Relaxed structures from a DFT study of the Ga vacancy at the threading screw (c-type) dislocation in GaN (P63mc)

They can include metastable forms and reference structures, such as a clean host or a free molecule. Learned potentials proposed many of the starting structures, and made any amorphous part.

The defect in the dipole's cell (Ga335N336, charge +3), relaxed in r2SCAN with forces of up to 0.19 eV/Å left:
671
Lattice="17.5781 -19.2567 2.5678 20.6375 19.2567 -2.5087 0 0 10.3674" pbc="T T T"
N 15.363 13.305 -1.362
N 16.96 10.538 -1.33
N 23.305 10.562 -1.312
N 24.881 13.33 -1.292
N 20.132 10.552 -1.244
N 18.525 13.32 -1.173
N 21.703 13.328 -1.156
N 23.27 16.096 -0.981
Ga 13.763 8.695 -0.908
Ga 26.519 8.723 -0.91
N 20.085 16.09 -0.931
Ga 15.345 11.452 -0.782
Ga 15.369 5.948 -0.666
Ga 24.946 5.97 -0.716
Ga 16.952 8.703 -0.684
Ga 23.332 8.72 -0.684
Ga 24.914 11.471 -0.739
Ga 20.144 8.711 -0.607
Ga 18.531 11.461 -0.611
Ga 21.722 11.468 -0.599
Ga 18.566 5.957 -0.524
Ga 21.761 5.959 -0.537
Ga 16.918 14.21 -0.545
Ga 23.301 14.219 -0.505
Ga 23.406 3.205 -0.387
Ga 20.108 14.214 -0.448
Ga 16.991 3.208 -0.346
Ga 20.195 3.21 -0.304
N 4.234 3.232 -0.233
Ga 18.488 16.957 -0.216
Ga 21.676 16.964 -0.212
Ga 12.207 0.468 -0.016
Ga 15.418 0.468 -0.031
Ga 18.63 0.467 -0.019
Ga 21.865 0.472 -0.022
N 32.765 3.197 0.02
N 7.472 3.232 0.095
N 9.255 0.366 0.166
Ga 2.607 2.284 0.247
Ga 23.445 -2.258 0.372
Ga 5.801 2.284 0.38
Ga 34.415 2.26 0.405
N 28.289 -3.265 0.545
Ga 13.857 -2.275 0.486
N 9.049 5.944 0.519
N 31.226 5.974 0.464
Ga 26.662 -2.258 0.631
N 29.569 3.231 0.626
Ga 31.196 2.244 0.674
N 10.622 8.698 0.708
N 29.655 8.736 0.72
N 29.795 -5.981 0.846
Ga 25 -5.018 0.792
N 8.946 -3.158 0.803
N 10.728 3.212 0.836
Ga 32.853 5.016 0.848
N 7.424 -5.925 0.924
Ga 12.259 -5.049 0.919
Ga 10.641 -2.285 0.913
Ga 9.03 2.413 0.89
Ga 7.381 5.049 0.896
N 28.064 5.973 0.889
N 12.229 5.943 0.976
N 13.799 8.696 1.047
N 26.483 8.735 1.046
Ga 10.652 -7.78 1.138
Ga 26.565 -7.801 1.098
Ga 28.147 -5.062 1.24
N 31.358 -3.173 1.211
N 24.917 5.945 1.24
Ga 8.985 7.783 1.163
N 15.383 11.456 1.173
N 24.893 11.501 1.216
N 5.8 -3.168 1.326
N 26.528 3.147 1.264
Ga 29.701 5.039 1.292
N 15.391 5.924 1.29
N 16.971 8.695 1.271
N 20.145 8.707 1.347
N 23.318 8.72 1.27
N 18.548 11.471 1.343
Ga 9.06 -5.012 1.376
N 13.825 3.149 1.413
Ga 10.587 5.046 1.406
N 18.571 5.932 1.431
N 21.75 5.938 1.418
N 21.72 11.483 1.355
N 16.957 14.233 1.41
N 23.296 14.255 1.45
Ga 7.47 -7.782 1.491
Ga 29.743 -7.813 1.471
Ga 12.171 7.792 1.545
Ga 28.109 7.803 1.519
N 20.122 14.242 1.506
N 34.482 -3.163 1.556
Ga 29.704 -2.337 1.616
N 16.999 3.163 1.611
N 23.374 3.161 1.569
Ga 31.317 -5.053 1.722
N 7.147 -0.4 1.688
Ga 28.155 2.256 1.68
N 20.187 3.169 1.652
Ga 13.759 10.534 1.665
Ga 26.513 10.562 1.702
N 18.521 16.997 1.739
N 21.694 17.002 1.743
Ga 5.858 -5.043 1.787
N 4.148 -0.394 1.819
N 29.481 -0.31 1.811
N 28.367 0.257 1.809
Ga 26.544 5.035 1.754
Ga 15.36 7.787 1.839
Ga 24.933 7.8 1.82
Ga 7.38 -2.288 1.916
N 0.994 -0.409 1.867
N 32.814 -0.384 1.902
N 36.023 -0.409 1.94
N 12.295 0.327 1.944
N 15.44 0.398 1.927
N 18.625 0.413 1.938
N 21.828 0.411 1.935
N 25.066 0.368 1.877
Ga 13.775 5.042 1.858
Ga 16.947 10.534 1.901
Ga 23.327 10.555 1.917
Ga 15.351 13.267 1.874
Ga 24.913 13.315 1.936
Ga 12.251 2.266 2.028
Ga 23.359 5.043 2.044
Ga 18.554 7.791 1.988
Ga 21.746 7.797 1.982
Ga 20.136 10.546 1.986
Ga 16.973 5.042 2.083
Ga 20.167 5.045 2.139
Ga 18.528 13.29 2.057
Ga 21.717 13.301 2.073
Ga 4.222 -2.286 2.198
N 20.231 -2.33 2.247
Ga 32.878 -2.301 2.208
Ga 8.78 0.346 2.24
N 2.605 2.345 2.203
Ga 24.98 2.286 2.209
Ga 23.299 16.053 2.245
N 15.362 -16.042 2.32
N 18.587 -16.033 2.264
N 17.032 -2.335 2.267
N 23.442 -2.338 2.331
Ga 15.411 2.294 2.296
N 5.795 2.366 2.329
Ga 20.105 16.042 2.298
N 13.85 -2.349 2.438
Ga 18.597 2.297 2.373
Ga 21.788 2.3 2.36
N 34.415 2.335 2.365
N 16.989 -13.298 2.508
N 20.202 -13.291 2.519
N 18.623 -5.07 2.478
N 21.823 -5.067 2.53
N 18.605 -10.552 2.608
N 17.013 -7.812 2.628
N 20.215 -7.808 2.616
N 15.426 -5.074 2.582
N 26.668 -2.402 2.611
Ga 2.572 0.458 2.602
Ga 5.686 0.468 2.605
N 13.777 -13.299 2.654
N 23.416 -13.291 2.706
N 15.4 -10.557 2.682
N 21.811 -10.55 2.69
N 25.019 -5.074 2.747
Ga 17.041 -0.451 2.68
Ga 13.889 -0.448 2.733
Ga 20.222 -0.448 2.677
Ga 23.406 -0.445 2.692
Ga 34.452 0.44 2.712
Ga 37.623 0.451 2.682
N 31.199 2.377 2.664
Ga 16.984 -16.979 2.817
N 13.816 -7.815 2.792
N 23.416 -7.809 2.761
Ga 26.493 -0.534 2.786
Ga 31.382 0.52 2.79
N 7.423 5.046 2.848
N 32.833 5.068 2.803
N 25.016 -10.556 2.928
N 12.2 -10.535 2.904
N 12.236 -5.084 2.87
N 10.693 -2.372 2.917
Ga 10.789 -0.491 2.905
N 8.95 2.22 2.868
Ga 18.637 -3.201 2.966
Ga 21.82 -3.194 3.004
Ga 4.181 3.21 2.991
Ga 15.402 -14.234 3.131
Ga 18.593 -14.226 3.068
N 10.61 -7.768 3.096
N 26.607 -7.805 3.054
Ga 15.467 -3.208 3.062
N 9.03 7.764 3.121
Ga 21.779 -14.22 3.161
Ga 17.012 -11.477 3.238
Ga 20.196 -11.468 3.245
Ga 17.04 -5.962 3.199
Ga 20.217 -5.953 3.178
N 28.212 -5.058 3.198
Ga 25.001 -3.204 3.195
Ga 32.853 3.198 3.236
N 29.629 5.026 3.249
Ga 15.436 -8.727 3.338
Ga 18.616 -8.715 3.256
Ga 21.796 -8.71 3.327
Ga 23.392 -5.954 3.315
N 9.017 -4.979 3.336
Ga 12.317 -3.237 3.347
Ga 7.363 3.174 3.295
Ga 13.823 -11.476 3.384
Ga 23.378 -11.463 3.414
N 7.43 -7.751 3.448
N 29.787 -7.803 3.428
Ga 13.869 -5.98 3.376
N 10.627 4.981 3.365
Ga 24.974 -8.715 3.55
N 12.207 7.758 3.502
N 28.064 7.794 3.477
Ga 12.242 -8.708 3.566
Ga 26.559 -5.962 3.633
N 29.91 -2.377 3.555
N 13.786 10.535 3.62
Ga 10.648 -11.463 3.671
Ga 10.659 -5.943 3.73
N 31.392 -5.058 3.68
N 5.838 -4.976 3.746
N 27.96 2.19 3.693
N 26.469 5.024 3.711
Ga 8.975 5.933 3.744
Ga 31.279 5.944 3.688
N 26.475 10.562 3.658
Ga 28.185 -3.232 3.774
Ga 29.624 3.192 3.829
N 13.814 5.01 3.815
N 15.384 7.774 3.794
N 24.894 7.795 3.775
N 15.344 13.327 3.828
Ga 9.059 -8.699 3.892
Ga 28.151 -8.72 3.888
N 7.436 -2.174 3.876
N 18.554 7.784 3.942
N 21.727 7.792 3.936
Ga 10.574 8.699 3.936
Ga 29.696 8.712 3.948
N 16.954 10.551 3.855
N 20.128 10.559 3.94
N 23.305 10.567 3.871
N 24.885 13.34 3.893
Ga 9.094 -3.157 3.986
N 12.279 2.247 3.966
Ga 10.597 3.176 4.035
N 16.98 5.013 4.037
N 23.315 5.024 3.999
N 18.519 13.329 4.013
N 21.703 13.333 4.029
Ga 29.744 -5.982 4.074
Ga 7.466 -5.936 4.138
N 20.151 5.022 4.092
Ga 28.102 5.966 4.123
N 32.954 -2.262 4.164
N 4.245 -2.236 4.155
N 24.876 2.243 4.16
Ga 12.172 5.947 4.201
N 23.278 16.101 4.203
N 15.401 2.252 4.252
N 18.577 2.261 4.327
N 21.744 2.264 4.314
Ga 13.758 8.705 4.275
Ga 26.514 8.721 4.275
N 20.083 16.095 4.255
Ga 15.335 11.466 4.404
Ga 24.914 11.476 4.445
Ga 31.358 -3.292 4.47
N 5.83 0.532 4.544
Ga 26.497 3.236 4.48
Ga 15.37 5.965 4.519
Ga 24.928 5.977 4.468
Ga 16.948 8.714 4.501
Ga 23.329 8.725 4.499
Ga 5.877 -3.186 4.552
Ga 29.829 -0.754 4.561
N 16.988 -0.488 4.637
N 20.18 -0.485 4.634
N 23.342 -0.486 4.649
N 2.627 0.496 4.557
N 37.65 0.488 4.638
Ga 13.793 3.242 4.645
Ga 21.747 5.972 4.646
Ga 20.139 8.719 4.577
Ga 18.527 11.468 4.574
Ga 21.721 11.472 4.585
Ga 16.908 14.221 4.642
N 13.759 -0.489 4.688
N 26.415 -0.5 4.698
N 31.324 0.413 4.73
N 34.474 0.481 4.672
Ga 18.559 5.966 4.66
Ga 20.105 14.219 4.738
Ga 23.301 14.223 4.68
N 16.984 -16.922 4.773
Ga 34.503 -3.23 4.784
N 10.396 0.102 4.794
Ga 16.982 3.216 4.838
Ga 23.344 3.231 4.796
N 18.609 -3.225 4.922
Ga 7.454 -0.411 4.898
Ga 27.991 0.548 4.858
N 4.235 3.238 4.949
Ga 20.167 3.221 4.88
N 18.597 -14.182 5.022
N 15.394 -3.224 5.019
N 21.814 -3.225 4.959
Ga 18.479 16.963 4.972
Ga 21.676 16.966 4.974
N 15.393 -14.188 5.086
N 21.796 -14.174 5.114
N 20.219 -5.965 5.133
Ga 1.032 -0.464 5.098
Ga 4.225 -0.459 5.054
N 17.006 -11.451 5.191
N 20.207 -11.443 5.198
N 18.614 -8.706 5.209
N 17.014 -5.966 5.153
N 25.019 -3.226 5.151
Ga 32.916 -0.514 5.164
Ga 36.068 -0.476 5.177
N 9.289 0.539 5.207
Ga 15.406 0.476 5.156
Ga 18.592 0.47 5.168
Ga 21.763 0.478 5.172
Ga 24.892 0.513 5.158
Ga 12.26 0.593 5.155
N 32.808 3.214 5.194
N 13.801 -11.45 5.339
N 15.415 -8.716 5.292
N 21.817 -8.708 5.281
N 13.826 -5.987 5.334
N 23.423 -5.968 5.272
N 12.203 -3.258 5.327
N 7.475 3.239 5.268
N 23.411 -11.456 5.367
Ga 2.613 2.286 5.43
Ga 15.397 -16.063 5.544
Ga 18.581 -16.054 5.491
N 12.203 -8.705 5.523
N 25.016 -8.723 5.506
Ga 17.023 -2.281 5.496
Ga 20.207 -2.278 5.475
N 10.604 -11.463 5.627
N 26.615 -5.964 5.588
Ga 23.385 -2.266 5.556
Ga 5.803 2.302 5.561
Ga 34.453 2.267 5.59
N 31.234 5.971 5.643
Ga 17.003 -13.308 5.736
Ga 20.184 -13.298 5.748
N 10.596 -5.943 5.695
Ga 18.622 -5.035 5.709
N 28.229 -3.168 5.726
Ga 13.84 -2.273 5.663
N 9.051 5.944 5.703
Ga 18.605 -10.547 5.838
N 9.014 -8.699 5.849
N 28.196 -8.73 5.844
Ga 20.207 -7.789 5.847
Ga 15.445 -5.039 5.813
Ga 21.803 -5.03 5.76
Ga 26.536 -2.239 5.833
N 29.591 3.213 5.772
Ga 13.822 -13.308 5.879
Ga 23.367 -13.304 5.93
Ga 15.425 -10.559 5.912
Ga 21.789 -10.545 5.919
Ga 17.025 -7.795 5.858
Ga 31.268 2.284 5.887
N 10.622 8.7 5.892
N 29.655 8.732 5.903
Ga 13.849 -7.82 6.024
Ga 23.389 -7.789 5.991
N 29.777 -5.953 6.026
Ga 24.974 -5.023 5.98
N 8.953 -3.172 5.968
N 10.72 3.198 6.014
Ga 32.871 5.027 6.034
Ga 12.237 -10.554 6.131
N 7.404 -5.937 6.097
Ga 12.292 -5.115 6.101
Ga 7.376 5.06 6.073
N 28.063 5.969 6.075
Ga 24.975 -10.555 6.155
Ga 8.999 2.467 6.151
N 12.228 5.94 6.157
N 13.796 8.701 6.23
N 26.481 8.733 6.23
Ga 10.65 -7.796 6.324
Ga 26.563 -7.792 6.281
Ga 10.707 -2.697 6.318
Ga 8.986 7.784 6.347
Ga 28.134 -5.01 6.399
N 31.291 -3.123 6.423
N 26.466 3.204 6.42
N 24.901 5.965 6.422
N 15.371 11.475 6.357
N 24.89 11.5 6.399
N 5.828 -3.142 6.512
Ga 29.713 5.038 6.466
N 15.382 5.918 6.476
N 16.963 8.7 6.456
N 20.139 8.712 6.531
N 23.31 8.727 6.453
N 18.539 11.48 6.527
N 21.713 11.488 6.539
Ga 9.03 -5.06 6.556
N 13.798 3.126 6.611
Ga 10.591 5.04 6.586
N 18.563 5.934 6.615
N 21.741 5.946 6.602
N 16.938 14.252 6.595
N 23.289 14.257 6.634
Ga 7.462 -7.792 6.675
Ga 29.734 -7.793 6.654
N 34.467 -3.15 6.742
Ga 12.17 7.791 6.728
Ga 28.11 7.803 6.705
N 20.11 14.248 6.691
N 28.12 0.446 6.826
N 16.987 3.16 6.796
N 20.175 3.172 6.837
N 23.352 3.177 6.755
Ga 13.754 10.54 6.847
Ga 31.289 -5.023 6.915
Ga 29.647 -2.176 6.882
N 7.275 -0.315 6.859
Ga 28.12 2.397 6.947
Ga 26.509 10.559 6.888
N 18.489 17.002 6.925
N 21.677 17.004 6.928
Ga 5.86 -5.028 6.974
N 4.175 -0.389 7.006
Ga 13.766 5.03 7.048
Ga 26.524 5.064 6.952
Ga 15.355 7.785 7.024
Ga 24.925 7.811 7.007
Ga 7.401 -2.229 7.093
N 1.002 -0.406 7.055
N 32.782 -0.36 7.129
N 36.016 -0.404 7.137
N 12.214 0.265 7.096
N 15.41 0.388 7.113
N 18.607 0.412 7.126
N 21.806 0.416 7.132
N 24.997 0.417 7.119
Ga 16.938 10.543 7.084
Ga 23.32 10.56 7.101
Ga 15.326 13.295 7.051
Ga 24.904 13.313 7.12
Ga 12.22 2.228 7.235
Ga 23.35 5.055 7.232
Ga 18.548 7.794 7.172
Ga 21.74 7.802 7.167
Ga 20.129 10.551 7.17
Ga 18.512 13.3 7.239
Ga 16.968 5.04 7.267
Ga 20.161 5.047 7.324
Ga 21.708 13.306 7.257
N 18.598 -16.028 7.446
Ga 4.23 -2.282 7.386
N 20.218 -2.327 7.432
Ga 32.852 -2.283 7.398
N 29.312 -0.196 7.36
N 2.61 2.346 7.386
Ga 24.967 2.326 7.414
Ga 23.285 16.055 7.43
N 15.386 -16.033 7.5
N 17.023 -2.336 7.451
N 23.414 -2.32 7.513
Ga 15.402 2.286 7.482
Ga 21.78 2.304 7.547
N 34.435 2.339 7.546
N 5.801 2.385 7.512
Ga 20.083 16.05 7.48
N 13.832 -2.366 7.615
Ga 18.59 2.297 7.559
N 16.996 -13.293 7.691
N 20.204 -13.287 7.703
N 18.619 -5.069 7.663
N 21.818 -5.062 7.715
N 13.788 -13.292 7.836
N 18.606 -10.549 7.791
N 17.013 -7.812 7.811
N 20.214 -7.805 7.8
N 15.422 -5.077 7.766
N 26.611 -2.28 7.797
Ga 2.583 0.46 7.788
Ga 5.718 0.482 7.77
Ga 8.759 0.451 7.793
N 31.247 2.387 7.849
N 23.414 -13.286 7.887
N 15.403 -10.556 7.866
N 21.812 -10.545 7.874
N 23.417 -7.8 7.946
N 25.013 -5.042 7.936
Ga 13.85 -0.464 7.914
Ga 17.027 -0.452 7.868
Ga 20.215 -0.445 7.868
Ga 23.412 -0.429 7.897
Ga 26.627 -0.344 7.931
Ga 34.415 0.446 7.912
Ga 37.619 0.452 7.87
Ga 17.001 -16.976 8
N 13.817 -7.819 7.976
Ga 31.205 0.507 7.974
N 7.414 5.078 8.028
N 32.85 5.073 7.989
N 25.016 -10.555 8.111
N 12.201 -10.537 8.086
N 12.239 -5.096 8.052
N 8.946 2.331 8.083
N 26.602 -7.802 8.236
Ga 15.463 -3.21 8.243
Ga 18.631 -3.2 8.151
Ga 21.813 -3.188 8.189
N 10.689 -2.457 8.172
Ga 10.742 -0.556 8.213
Ga 4.179 3.214 8.178
Ga 15.412 -14.228 8.315
Ga 18.598 -14.223 8.253
Ga 21.779 -14.215 8.345
N 10.609 -7.774 8.28
N 9.032 7.766 8.304
Ga 17.015 -11.474 8.423
Ga 20.197 -11.464 8.429
Ga 18.617 -8.713 8.44
Ga 17.039 -5.962 8.383
Ga 20.216 -5.95 8.363
N 28.188 -5.053 8.356
Ga 24.996 -3.155 8.371
Ga 32.875 3.197 8.424
N 29.671 5.073 8.422
Ga 15.438 -8.727 8.524
Ga 21.797 -8.704 8.511
Ga 23.393 -5.941 8.499
N 9 -5.008 8.511
Ga 7.328 3.227 8.501
N 10.634 4.983 8.547
Ga 13.828 -11.472 8.569
Ga 23.377 -11.459 8.596
N 7.426 -7.759 8.632
N 29.78 -7.791 8.61
Ga 13.873 -5.989 8.573
Ga 12.358 -3.268 8.606
Ga 24.972 -8.713 8.733
N 12.211 7.753 8.685
N 28.072 7.805 8.659
Ga 12.243 -8.711 8.751
Ga 26.548 -5.959 8.809
N 29.767 -2.258 8.832
N 28.083 2.321 8.816
N 13.795 10.521 8.802
N 26.481 10.567 8.843
Ga 10.65 -11.463 8.853
Ga 10.656 -5.951 8.918
N 5.833 -4.981 8.931
N 31.355 -5.01 8.865
Ga 28.137 -3.244 8.936
N 26.484 5.036 8.904
Ga 8.979 5.937 8.927
Ga 31.303 5.969 8.872
N 7.412 -2.178 9.044
Ga 29.671 3.242 9.016
N 13.807 4.983 9.003
N 15.386 7.759 8.978
N 24.898 7.797 8.961
Ga 9.057 -8.702 9.078
Ga 28.149 -8.716 9.071
N 18.559 7.775 9.126
N 21.732 7.783 9.121
Ga 10.577 8.695 9.12
Ga 29.703 8.72 9.131
Ga 9.032 -3.211 9.209
N 12.245 2.173 9.174
Ga 10.599 3.181 9.224
N 16.985 5.004 9.221
N 23.335 5.01 9.186
Ga 7.455 -5.951 9.336
Ga 29.729 -5.968 9.257
N 4.231 -2.236 9.34
N 32.894 -2.237 9.343
N 20.162 5.014 9.278
Ga 28.12 5.973 9.297
Ga 29.113 -0.407 9.386
N 15.408 2.242 9.434
N 24.98 2.245 9.366
Ga 12.175 5.943 9.388
N 18.596 2.258 9.513
N 21.789 2.26 9.501
Ga 31.264 -3.214 9.631
Ga 5.858 -3.192 9.734
N 2.611 0.495 9.741
N 5.835 0.522 9.712
Ga 26.631 3.211 9.653
N 17.015 -0.486 9.823
N 20.245 -0.477 9.824
N 37.606 0.484 9.825
Ga 13.78 3.203 9.825
N 13.786 -0.502 9.871
N 23.52 -0.468 9.852
N 27.017 -0.466 9.911
N 30.951 0.402 9.948
N 34.35 0.473 9.866
N 16.993 -16.921 9.957
Ga 34.456 -3.206 9.965
N 18.629 -3.218 10.107
N 21.855 -3.209 10.147
Ga 7.446 -0.456 10.124
N 18.6 -14.181 10.207
N 15.409 -3.224 10.201
Ga 4.22 -0.455 10.233
N 10.471 -0.424 10.242
N 15.401 -14.186 10.27
N 21.796 -14.17 10.299
N 17.018 -5.962 10.338
N 20.23 -5.956 10.317
N 25.092 -3.2 10.338
Ga 1.006 -0.462 10.278
Ga 32.698 -0.486 10.301
Ga 35.996 -0.469 10.349
Ga 25.201 0.477 10.287
N 17.008 -11.446 10.376
N 20.208 -11.439 10.382
N 18.616 -8.701 10.393
N 13.806 -11.444 10.523
N 23.407 -11.445 10.55
N 15.413 -8.706 10.477
N 21.82 -8.7 10.464
N 13.81 -5.963 10.526
N 23.44 -5.956 10.455
N 12.196 -3.217 10.543
Ga 15.405 -16.062 10.729
Ga 18.585 -16.053 10.675
N 12.206 -8.694 10.706
N 25.017 -8.724 10.689
Ga 17.038 -2.28 10.679
Ga 20.236 -2.274 10.659
N 10.618 -11.443 10.808
N 26.627 -5.98 10.768
Ga 17.006 -13.305 10.921
Ga 20.183 -13.294 10.932
N 10.596 -5.932 10.874
Ga 18.628 -5.03 10.892
Ga 21.817 -5.022 10.944
Ga 18.606 -10.543 11.022
N 9.02 -8.692 11.033
N 28.2 -8.737 11.028
Ga 17.027 -7.791 11.042
Ga 20.21 -7.782 11.031
Ga 15.444 -5.037 10.996
Ga 13.831 -13.303 11.065
Ga 23.359 -13.287 11.117
Ga 15.427 -10.551 11.096
Ga 21.788 -10.537 11.103
Ga 13.844 -7.799 11.207
Ga 23.394 -7.783 11.174
Ga 24.975 -10.554 11.34
Ga 12.245 -10.54 11.315
